InP2O4Br (P4/mmm)

InP2O4Br was derived from InSb2O4Br (P4/mmm; itself a constructed crystal) by replacing Sb by P.

Structure relaxed by r2SCAN in our DFT code. Relaxed separately: PBEsol (our DFT code), the machine-learned potential MACE-MPA-0 and r2SCAN+D4 (VASP).

Computing times, on virtual CPUs of a shared AMD EPYC server
Method | k-points | One run
r2SCAN (our DFT code) | 10×10×4 | 35 s on 1 CPU
r2SCAN (VASP) | 10×10×4 | not given
PBEsol (our DFT code) | 10×10×4 | 20 s on 1 CPU
r2SCAN+D4 (VASP) | 10×10×4 | not given
HSE06 (our DFT code) | 10×10×4 | 38 s on 4 CPUs
MACE-MPA-0 | n/a | under 1 s on 1 CPU
One run is the wall time to compute the 8-atom cell from scratch, at fixed geometry with those k-points, plus any analysis of its bands, orbitals and charges, which differs between methods.

A machine-learned potential finds that this structure, once disturbed, distorts and gains at least 436 meV per atom. The formation energy's elemental references include the Br2 molecule and orthorhombic P. The density of states is a broadened average over interpolated bands, and can be 20% or more from the value at the Fermi level itself.

Property | r2SCAN | PBEsol | MACE-MPA-0 | r2SCAN+D4
Formation energy (eV/atom) | −1.007 | −1.030 | −1.013 | −1.096
Volume per atom (Å³) | 13.09 | 12.73 | 13.17 | 12.91
Density of states at E_F (states/eV per atom) | 0.09 | 0.12 | n/a | 0.11
Highest phonon at Γ (cm⁻¹) | 606 | 589 | 484 | n/a

It has no band gap in r2SCAN, and the states at the Fermi level are mainly Br p.

At 0 K, r2SCAN finds it unstable, with imaginary vibration at the zone centre (down to 462i cm⁻¹).

The crystal is tetragonal (P4/mmm). Its primitive cell in extended XYZ format, in Å:
8
Lattice="3.5041 0 0 0 3.5041 0 0 0 8.526" pbc="T T T"
O 0 1.752 1.388
O 0 1.752 7.138
O 1.752 0 1.388
O 1.752 0 7.138
Br 0 0 4.263
In 0 0 0
P 1.752 1.752 2.235
P 1.752 1.752 6.291